Relaxed crystal structures

Fe3SnN (Pm-3m), relaxed in PBE:
{"group": "Pm-3m", "cell": {"a": 3.893}, "sites": [["Fe", "3c", 0, 0.5, 0.5], ["Sn", "1a", 0, 0, 0], ["N", "1b", 0.5, 0.5, 0.5]]}

Fe3IrN (Pm-3m), relaxed in PBE:
{"group": "Pm-3m", "cell": {"a": 3.82}, "sites": [["Fe", "3c", 0, 0.5, 0.5], ["Ir", "1a", 0, 0, 0], ["N", "1b", 0.5, 0.5, 0.5]]}

Mn3ZnN (Pm-3m), relaxed in PBE:
{"group": "Pm-3m", "cell": {"a": 3.83}, "sites": [["Mn", "3c", 0, 0.5, 0.5], ["Zn", "1a", 0, 0, 0], ["N", "1b", 0.5, 0.5, 0.5]]}
